Relaxed crystal structures

Eu2AlTaO6 (Fm-3m), relaxed in PBE:
{"group": "Fm-3m", "cell": {"a": 7.837}, "sites": [["Eu", "8c", 0.25, 0.25, 0.25], ["Al", "4a", 0, 0, 0], ["Ta", "4b", 0.5, 0.5, 0.5], ["O", "24e", 0.2447, 0, 0]]}

LiEu2AlO4 (P21/m), relaxed in PBE:
{"group": "P2_1/m", "cell": {"a": 5.881, "b": 5.64, "c": 6.596, "beta": 106.58}, "sites": [["Eu", "2e", 0.7625, 0.25, 0.9398], ["Eu", "2e", 0.7262, 0.25, 0.4311], ["Al", "2e", 0.2229, 0.25, 0.8025], ["Li", "2e", 0.1997, 0.25, 0.3077], ["O", "4f", 0.0222, 1.0062, 0.7508], ["O", "2e", 0.3993, 0.25, 0.6203], ["O", "2e", 0.3918, 0.25, 0.0766]]}

Eu2AlTaO6 (C2/m), relaxed in PBE:
{"group": "C2/m", "cell": {"a": 9.579, "b": 5.53, "c": 5.556, "beta": 125.4}, "sites": [["Eu", "4i", 0.2506, 0, 0.7536], ["Al", "2a", 0, 0, 0], ["Ta", "2d", 0, 0.5, 0.5], ["O", "4i", 0.2448, 0, 0.2926], ["O", "8j", 0.0249, 0.245, 0.7802]]}

Eu2ScTaO6 (P21/c), relaxed in PBE:
{"group": "P2_1/n", "cell": {"a": 5.677, "b": 5.764, "c": 8.063, "beta": 90.04}, "sites": [["Eu", "4e", 0.9898, 0.0412, 0.2494], ["Sc", "2c", 0, 0.5, 0], ["Ta", "2b", 0.5, 0, 0], ["O", "4e", 0.0791, 0.4802, 0.2567], ["O", "4e", 0.7063, 0.2791, 0.0435], ["O", "4e", 0.7799, 0.7919, 0.0408]]}

Eu2MgWO6 (P21/c), relaxed in PBE:
{"group": "P2_1/n", "cell": {"a": 5.584, "b": 5.661, "c": 7.918, "beta": 90}, "sites": [["Eu", "4e", 0.9907, 0.0404, 0.2489], ["Mg", "2c", 0, 0.5, 0], ["W", "2b", 0.5, 0, 0], ["O", "4e", 0.0746, 0.4826, 0.2584], ["O", "4e", 0.7044, 0.2763, 0.0415], ["O", "4e", 0.7774, 0.7934, 0.0377]]}
